Relaxed structures: amorphous Al70K14B8Si8 oxide

A learned potential made each cell by melting and quenching, and DFT then relaxed it at 0 K.

A cell of the glass, with its volume free (Al29B3K6O57Si3), relaxed in r2SCAN+rVV10:
98
Lattice="10.6676 0 0 0 10.6676 0 0 0 10.6676" pbc="T T T"
O 9.661 0.084 0
Al 0.37 1.225 0.062
O 2.753 3.726 0.291
O 0.434 5.21 0.314
O 7.276 8.816 0.336
O 3.667 10.502 0.319
O 10.239 8.468 0.484
B 10.478 9.784 0.502
Al 9.422 5.07 0.663
O 4.939 5.522 0.858
O 1.051 10.289 0.93
Al 4.492 7.221 0.98
O 2.859 7.804 0.974
Al 4.365 3.795 1.062
Al 1.253 3.962 1.131
O 0.429 2.445 1.199
Al 2.605 9.457 1.309
O 4.866 2.183 1.584
O 6.12 10.516 1.768
Si 6.737 9.065 1.897
Al 4.562 0.506 2.031
O 5.616 7.92 2.072
O 9.251 5.312 2.366
O 3.244 10.079 2.794
O 4.039 4.073 2.863
O 1.293 4.376 2.885
O 7.904 8.946 3.021
K 0.232 7.653 3.07
O 6.886 3.175 3.192
Al 5.167 2.686 3.392
O 8.419 1.006 3.543
K 6.863 6.006 3.507
Al 10.302 4.641 3.553
K 0.786 1.342 3.7
O 4.704 0.974 3.813
Al 2.764 4.884 3.761
O 2.792 6.591 3.939
Si 8.111 2.505 4.005
O 9.569 3.201 4.109
Al 8.519 10.094 4.241
Al 3.983 10.161 4.583
O 4.925 8.516 4.744
O 10.189 9.827 4.66
O 10.637 5.587 4.949
O 4.947 3.157 5.094
Al 3.378 7.68 5.12
O 2.404 9.232 5.284
O 2.733 4.175 5.405
O 7.608 2.582 5.599
O 7.414 10.348 5.713
B 3.774 3.28 5.916
Al 0.683 9.491 5.942
O 6.721 5.155 6.021
B 0.408 6.308 6.011
Al 6.158 9.015 6.019
O 0.034 7.647 6.064
O 7.689 7.874 6.07
O 3.274 1.955 6.304
O 4.848 10.335 6.263
Al 6.102 3.588 6.356
O 0.931 0.665 6.638
Al 7.544 1.177 6.672
O 3.495 6.833 6.663
K 10.003 3.685 6.902
Al 2.793 5.143 7.012
O 1.124 5.757 7.031
Al 7.047 6.475 7.047
Al 4.615 1.11 7.137
O 4.333 4.007 7.122
Al 9.168 8.012 7.157
O 6.098 1.985 7.388
O 5.765 7.949 7.563
O 10.317 9.369 7.581
Al 2.018 1.694 7.68
O 8.862 6.231 7.677
O 8.85 1.234 7.768
Al 10.331 0.41 7.92
O 2.074 3.448 8.126
Al 4.107 7.457 8.231
O 3.49 0.897 8.537
O 6.611 5.598 8.647
O 8.141 8.496 8.726
O 3.237 8.915 8.791
O 3.575 5.713 8.886
O 0.811 1.218 9.052
Al 8.277 5.4 9.136
O 5.576 10.189 9.167
Al 3.32 3.877 9.264
Al 6.419 8.648 9.276
Si 3.971 10.232 9.398
K 1.193 7.072 9.485
Al 5.269 5.471 9.754
O 4.971 3.69 9.898
O 5.167 7.429 9.905
O 8.705 4.005 10.062
Al 8.728 8.145 10.363
K 7.168 1.728 10.475
O 8.619 6.448 10.512

A cell of the glass, with its volume free (Al29B3K6O59Si4), relaxed in r2SCAN+rVV10:
101
Lattice="11.0675 0 0 0 11.0675 0 0 0 11.0675" pbc="T T T"
O 9.129 10.652 0.04
O 7.817 6.058 0.124
O 8.114 2.291 0.22
Al 6.795 7.457 0.303
O 10.249 7.517 0.417
Al 7.725 0.623 0.493
O 10.693 1.911 0.461
Al 3.819 8.485 0.479
Al 3.612 0.683 0.679
O 1.872 4.131 0.745
Al 0.884 7.042 0.695
O 0.275 9.985 0.82
O 5.154 7.491 0.872
Al 1.164 2.496 1.132
O 2.182 8.126 1.118
Al 9.696 9.158 1.071
O 7.823 8.581 1.235
O 3.582 10.079 1.212
O 4.951 1.478 1.349
O 2.019 0.992 1.381
Al 1.807 9.886 1.678
O 7.155 0.013 2.11
K 8.053 4.277 2.061
O 0.704 6.002 2.072
Si 1.661 4.748 2.264
Si 7.663 9.513 2.575
Al 5.742 1.024 2.823
O 0.906 3.348 2.823
O 9.266 9.722 2.754
O 2.988 4.969 3.121
O 1.31 9.708 3.311
O 6.717 2.36 3.463
K 4.34 7.215 3.547
O 6.615 8.914 3.598
O 5.053 0.114 4.13
K 8.918 0.894 4.245
B 6.149 3.397 4.167
O 9.725 3.587 4.197
O 10.607 7.766 4.36
O 4.822 3.352 4.455
Si 0.722 8.846 4.54
Al 0.362 3.566 4.649
O 6.945 4.439 4.587
Al 3.355 4.237 4.672
K 2.47 0.403 4.936
Al 5.81 9.797 4.936
O 2.145 3.041 5.219
O 0.756 5.218 5.217
O 2.01 8.117 5.205
Al 8.512 4.143 5.293
Al 10.578 6.424 5.449
O 0.181 10.086 5.534
O 4.663 8.745 5.719
O 7.194 10.351 5.857
O 3.343 5.34 5.986
O 9.081 5.667 6.034
K 4.895 1.653 6.41
O 0.028 2.831 6.396
O 8.328 2.854 6.511
Al 3.116 8.586 6.471
B 10.327 10.271 6.514
Al 1.848 5.949 6.731
O 9.827 0.407 6.815
Al 1.659 3.169 6.956
O 0.284 6.916 6.966
Al 7.854 9.302 7.038
O 7.408 7.66 7.075
O 9.706 9.162 7.136
Al 9.786 2.063 7.199
O 2.595 9.925 7.431
K 5.224 6.302 7.51
Al 8.281 6.272 7.55
O 2.354 1.778 7.732
O 2.789 7.222 7.663
O 1.564 4.595 8.048
Al 7.688 3.266 8.15
Al 10.601 7.962 8.14
O 7.41 4.937 8.19
O 5.05 10.785 8.17
O 6.457 2.156 8.506
O 7.643 10.246 8.558
Al 6.39 0.507 8.793
O 9.299 2.626 8.821
O 9.422 6.824 8.836
Al 3.582 10.234 8.793
Si 1.851 1.393 9.215
Al 2.121 7.738 9.202
O 0.517 0.499 9.348
O 0.638 8.59 9.251
B 7.093 9.69 9.718
O 3.485 8.741 9.82
Al 1.224 4.545 9.936
O 6.869 8.417 9.899
O 3.112 0.551 9.952
O 1.556 2.767 10.005
O 1.6 6.301 10.247
Al 9.578 2.925 10.549
O 10.357 4.604 10.489
Al 9.395 6.213 10.511
O 6.574 10.832 10.466
Al 10.776 0.217 10.862

A cell of the glass, with its volume free (Al29B4K5O58Si3), relaxed in r2SCAN+rVV10:
99
Lattice="10.7563 0 0 0 10.7563 0 0 0 10.7563" pbc="T T T"
O 10.535 2.123 0.356
O 2.881 2.033 0.538
O 2.241 6.526 0.451
Al 1.33 1.232 0.559
O 0.489 8.857 0.607
O 8.501 0.251 0.67
Al 2.129 8.28 0.742
O 8.934 7.685 0.768
O 5.657 1.175 0.985
Al 9.086 1.776 1.32
O 7.685 2.885 1.326
Al 6.85 10.511 1.258
K 2.538 4.373 1.912
O 1.162 0.478 2.187
O 5.2 3.618 2.198
Al 6.362 2.26 2.422
Al 8.73 8.079 2.412
O 2.299 8.596 2.478
O 7.251 8.993 2.461
O 6.873 0.605 2.952
O 9.439 1.755 2.988
O 4.645 9.784 3.065
K 3.597 1.328 3.216
O 10.32 8.699 3.312
Al 1.076 9.727 3.309
Al 0.312 1.552 3.4
O 9.163 6.757 3.519
Al 6.237 9.874 3.641
O 1.036 3.068 3.691
Al 3.517 8.716 3.776
Al 5.15 4.107 3.889
B 10.345 7.357 3.857
K 9.035 4.191 4.079
O 6.297 2.779 4.268
O 3.551 3.945 4.445
O 4.431 7.377 4.398
O 0.664 6.855 4.494
O 0.417 0.244 4.56
O 5.947 5.524 4.651
O 2.333 9.567 4.78
Al 2.052 3.404 5.039
B 5.427 6.751 4.99
K 8.708 0.247 5.106
O 6.448 9.584 5.293
O 2.198 1.775 5.839
Al 1.56 10.708 5.935
Al 6.232 2.381 6.005
Al 1.108 6.414 6.113
O 1.359 4.587 6.197
O 6.148 7.156 6.18
O 8.422 5.285 6.328
O 5.007 1.276 6.498
O 7.859 2.172 6.594
Al 6.734 5.357 6.563
Si 6.647 8.727 6.625
O 5.652 3.917 6.691
O 8.232 8.825 6.925
O 2.547 6.952 6.953
O 10.489 7.121 7.045
Al 3.462 1.63 7.126
O 0.218 10.09 7.124
Al 9.85 8.722 7.538
O 2.521 0.11 7.592
Al 9.432 5.763 7.64
Al 1.453 3.883 7.873
O 5.708 9.131 7.861
O 3.278 3.22 7.956
B 2.998 6.187 7.958
Al 8.207 1.904 8.236
Al 4.896 4.19 8.316
O 10.447 4.486 8.257
O 4.233 5.85 8.297
Al 0.437 0.627 8.45
O 6.563 5.261 8.396
O 0.751 2.375 8.531
O 9.474 0.767 8.744
O 2.001 5.448 8.75
O 7.089 0.726 8.872
O 8.47 6.505 8.905
Al 5.792 10.368 9.063
B 7.443 5.754 9.345
O 9.488 9.054 9.317
Al 2.869 10.296 9.281
O 4.331 0.554 9.401
O 8.468 3.133 9.52
Al 10.335 3.349 9.706
O 0.134 6.947 9.718
Al 8.354 10.447 9.746
O 5.43 3.233 9.834
O 1.341 0.166 9.899
Si 1.211 5.84 10.168
O 3.187 8.923 10.258
O 6.67 9.628 10.434
K 5.278 7.279 10.487
Si 10.101 8.101 10.539
Al 4.489 1.886 10.64
Al 7.067 3.646 10.597
O 7.205 5.378 10.642
O 0.572 4.483 10.706

A cell of the glass, with its volume free (Al29B3K6O57Si3), relaxed in r2SCAN+rVV10:
98
Lattice="10.7693 0 0 0 10.7693 0 0 0 10.7693" pbc="T T T"
O 10.522 9.652 0.016
B 0.379 0.156 0.143
O 2.1 3.035 0.066
O 3.47 5.317 0.149
O 1.348 7.3 0.066
O 7.709 7.983 0.074
Al 8.683 9.378 0.159
Al 3.109 6.998 0.391
Al 9.102 5.203 0.617
O 1.571 0.25 0.698
O 5.205 3.564 0.697
O 10.062 3.696 0.835
K 6.045 0.939 0.857
O 5.976 5.911 0.895
O 9.998 6.667 0.908
B 0.571 6.565 1.011
Al 3.37 3.676 1.146
Al 6.834 7.335 1.373
O 8.327 10.242 1.574
O 8.027 4.553 1.819
Al 6.269 4.447 1.899
O 4.022 10.196 1.876
Al 2.716 0.512 1.971
O 1.177 5.847 1.958
O 3.129 7.429 2.111
O 3.353 2.118 2.207
Al 9.121 3.153 2.352
O 10.182 1.511 2.568
O 7.706 2.079 2.566
O 5.786 8.268 2.563
Al 4.1 8.728 2.747
Al 8.632 0.621 2.805
O 3.353 4.427 2.919
O 7.717 7.217 2.992
Al 2.505 6.004 3.127
K 10.028 8.326 3.374
O 1.782 0.049 3.465
O 5.972 4.581 3.6
B 6.634 7.769 3.606
Al 0.54 1.251 3.842
O 9.873 3.936 3.779
Al 3.329 2.75 3.963
O 1.466 2.785 4.088
O 8.655 10.634 4.348
O 3.668 6.531 4.401
O 1.289 5.478 4.51
O 3.9 9.063 4.511
Si 0.476 4.018 4.558
Al 4.657 5.047 4.575
O 3.902 1.233 4.693
Al 3.002 10.555 4.783
K 6.155 10.653 4.785
O 6.275 7.824 4.898
K 8.067 5.546 5.028
O 0.015 0.895 5.442
O 3.864 3.732 5.475
Al 4.628 7.513 5.572
O 10.002 8.916 6.001
Al 9.335 10.544 5.979
O 0.32 3.944 6.176
O 5.064 5.805 6.232
Al 1.131 5.853 6.279
O 2.231 10.303 6.347
O 10.193 6.3 6.516
O 1.429 7.612 6.696
Al 0.987 0.693 6.923
O 7.759 10.461 6.917
K 6.474 2.64 6.954
Si 10.478 7.798 7.021
Al 4.037 4.635 7.123
O 4.109 8.141 7.198
Al 2.504 8.861 7.342
O 2.276 5 7.388
O 7.903 4.858 7.462
O 10.234 0.262 7.675
O 1.814 1.993 7.679
Al 1.198 3.578 7.672
O 7.804 7.895 7.892
Si 7.423 9.454 8.152
Al 7.513 6.249 8.511
O 4.711 4.017 8.606
Al 8.922 4.01 8.603
O 10.372 7.961 8.61
O 5.891 9.511 8.652
O 8.388 2.362 8.762
Al 5.017 7.984 8.818
O 1.917 9.469 8.842
Al 9.267 0.909 8.946
O 10.731 3.765 8.93
O 5.817 6.392 9.044
K 3.428 0.994 9.418
O 8.281 10.247 9.413
Al 0.751 8.565 9.727
O 8.452 5.289 9.787
Al 5.067 5.003 10.124
O 3.967 8.048 10.153
O 10.514 1.233 10.283
Al 0.438 2.971 10.513

A cell of the glass, with its volume free (Al29B3K6O59Si4), relaxed in r2SCAN+rVV10:
101
Lattice="11.1328 0 0 0 11.1328 0 0 0 11.1328" pbc="T T T"
Al 3.508 1.85 0.125
O 1.575 5.412 0.337
O 9.783 8.888 0.307
Al 0.426 0.974 0.539
O 0.08 2.674 0.769
Al 1.648 3.633 0.792
Al 4.732 4.239 0.923
Si 9.147 10.204 0.901
O 2.073 0.861 1.175
O 10.418 6.52 1.264
O 3.256 3.276 1.422
K 7.392 2.173 1.502
O 10.383 0.051 1.577
Al 8.878 5.652 1.602
Al 0.783 5.965 1.91
O 1.964 9.265 2.054
O 8.106 9.72 2.103
O 9.114 4.077 2.188
K 5.284 7.44 2.308
Al 10.608 3.285 2.372
O 0.911 4.317 2.437
O 5.52 4.629 2.447
O 8.005 6.802 2.518
Al 2.236 10.894 2.531
Al 8.724 8.268 3.011
O 5.685 10.289 3.131
Al 0.846 8.662 3.249
O 1.301 6.9 3.267
O 10.29 8.855 3.325
O 3.612 0.288 3.411
Al 10.396 0.467 3.381
O 8.64 0.578 3.611
O 10.837 2.115 3.573
Al 7.353 10.405 3.702
O 0.906 10.941 3.815
B 4.658 10.708 3.897
K 2.558 2.832 4.038
Al 6.053 4.421 4.098
O 7.096 3.084 4.287
O 7.731 8.757 4.456
O 3.739 6.951 4.73
Al 7.905 1.706 4.873
Al 2.048 7.053 4.914
O 6.353 6.137 4.997
O 1.387 8.697 5.012
O 6.892 0.256 5.2
O 4.612 10.399 5.281
O 4.684 4.245 5.366
Al 1.028 10.351 5.526
Al 4.739 6.008 5.733
Al 7.21 7.566 5.657
O 3.967 1.742 6.143
O 9.004 1.863 6.167
O 10.591 10.559 6.181
O 1.478 6.123 6.277
Si 3.812 0.186 6.417
Al 6.376 10.397 6.541
O 2.304 10.85 6.592
K 10.047 4.09 6.745
O 8.4 6.863 6.733
O 6.22 8.613 6.772
Al 9.351 0.369 6.927
Al 4.332 3.28 6.875
K 10.796 8.072 7.296
O 4.267 5.94 7.42
O 2.641 3.72 7.496
Al 2.531 5.501 7.479
O 7.879 10.642 7.48
O 4.916 10.924 7.614
O 5.374 3.381 8.214
O 0.404 1.908 8.269
Si 8.097 6.642 8.317
Al 5.89 8.446 8.583
O 9.628 0.592 8.686
O 8.501 5.095 8.697
O 6.521 6.793 8.742
Al 1.543 3.104 8.78
B 10.919 0.964 9.035
O 0.598 4.593 9.069
O 2.584 6.132 9.143
O 8.967 7.69 9.163
Al 4.472 6.346 9.318
O 4.362 8.101 9.276
Al 7.937 11.068 9.289
Al 5.303 0.043 9.38
O 6.647 1.207 9.359
O 6.486 9.839 9.471
Al 6.167 2.877 9.64
Si 1.193 5.836 9.921
O 0.292 7.14 9.928
B 8.206 4.814 10.031
O 0.373 0.338 10.09
O 2.253 2.807 10.344
O 3.967 0.413 10.358
O 7.529 3.72 10.376
K 2.274 9.372 10.397
Al 9.832 7.32 10.702
O 4.711 5.494 10.832
O 8.409 0.019 10.996
O 8.622 5.77 10.958
O 5.15 2.736 11.115

A cell of the glass, with its volume free (Al30B4K6O60Si3), relaxed in r2SCAN+rVV10:
103
Lattice="10.9084 0 0 0 10.9084 0 0 0 10.9084" pbc="T T T"
O 2.075 8.146 0.017
O 6.477 5.916 0.091
Al 4.557 0.304 0.503
Al 2.308 3.729 0.52
Al 6.871 4.299 0.533
Al 1.037 6.519 0.482
O 5.335 3.461 0.737
K 8.673 7.307 0.694
O 1.055 2.482 0.768
O 1.054 10.568 0.879
O 7.743 1.059 0.975
O 0.098 7.962 1.254
Si 1.289 9.024 1.303
O 3.537 1.391 1.445
Al 7.336 10.272 1.402
Al 8.991 2.252 1.466
K 4.93 7.989 1.515
Al 1.777 1.075 1.635
O 8.058 3.809 1.779
O 5.55 10.528 1.888
O 3.038 3.805 2.14
O 1.378 5.884 2.135
Al 4.574 2.947 2.258
O 2.258 9.034 2.587
O 8.259 9.536 2.604
O 9.834 1.737 2.814
Al 2.852 5.352 2.958
O 4.194 6.351 3.129
O 1.597 0.771 3.403
O 5.367 1.711 3.362
Si 5.366 0.053 3.51
O 5.454 4.12 3.467
Al 8.472 4.368 3.466
Al 0.448 5.875 3.641
O 10.105 4.724 3.689
Al 10.852 1.093 4.025
O 7.497 5.745 3.96
Al 2.355 10.099 3.965
Al 5.509 5.927 4.198
O 10.283 10.34 4.238
O 4.026 10.46 4.198
Al 8.398 10.147 4.282
O 6.645 10.58 4.325
O 0.028 7.297 4.424
Al 6.15 2.879 4.461
O 1.988 5.204 4.522
O 7.898 3.047 4.585
O 6.044 7.552 4.759
Al 7.703 7.214 4.951
Al 10.699 8.848 5.07
O 8.748 8.614 5.243
O 10.658 2.122 5.442
O 1.644 9.452 5.44
O 8.486 0.435 5.749
Al 8.958 2.119 5.737
O 4.729 5.447 5.808
O 5.371 2.806 6.006
Al 2.94 5.569 5.986
K 10.653 5.16 6.403
K 4.986 9.037 6.502
O 8.185 6.695 6.696
O 2.296 6.93 6.775
O 10.7 8.586 6.902
Al 1.599 8.467 6.957
O 5.87 0.692 7.106
B 5.481 1.954 7.105
K 1.755 1.916 7.219
Al 4.953 4.341 7.248
Al 7.602 0.372 7.28
O 8.226 2.361 7.34
O 3.058 4.3 7.252
Al 8.931 8.341 7.262
O 6.889 4.789 7.484
B 7.192 6.167 7.535
O 7.499 9.479 7.462
O 5.14 2.721 8.186
Al 8.073 3.735 8.406
O 6.52 6.97 8.357
O 2.356 9.128 8.419
O 0.867 4.7 8.683
O 9.411 4.746 8.722
Al 2.641 4.656 9.007
O 9.063 8.363 9.046
O 7.987 0.352 9.079
O 4.631 4.942 9.055
B 10.62 5.062 9.345
Al 7.726 9.438 9.269
O 0.609 1.672 9.399
K 10.9 10.17 9.401
Al 5.473 6.383 9.639
O 4.298 7.645 9.683
Si 3.151 8.747 9.785
Al 4.856 2.973 9.931
O 7.232 3.243 9.934
O 3.098 3.113 9.962
Al 7.262 1.435 10.228
O 5.495 1.273 10.307
B 0.127 2.154 10.496
O 10.609 5.779 10.51
O 3.72 10.04 10.53
O 2.324 5.369 10.719
O 9.73 2.415 10.82
O 7.005 9.407 10.838
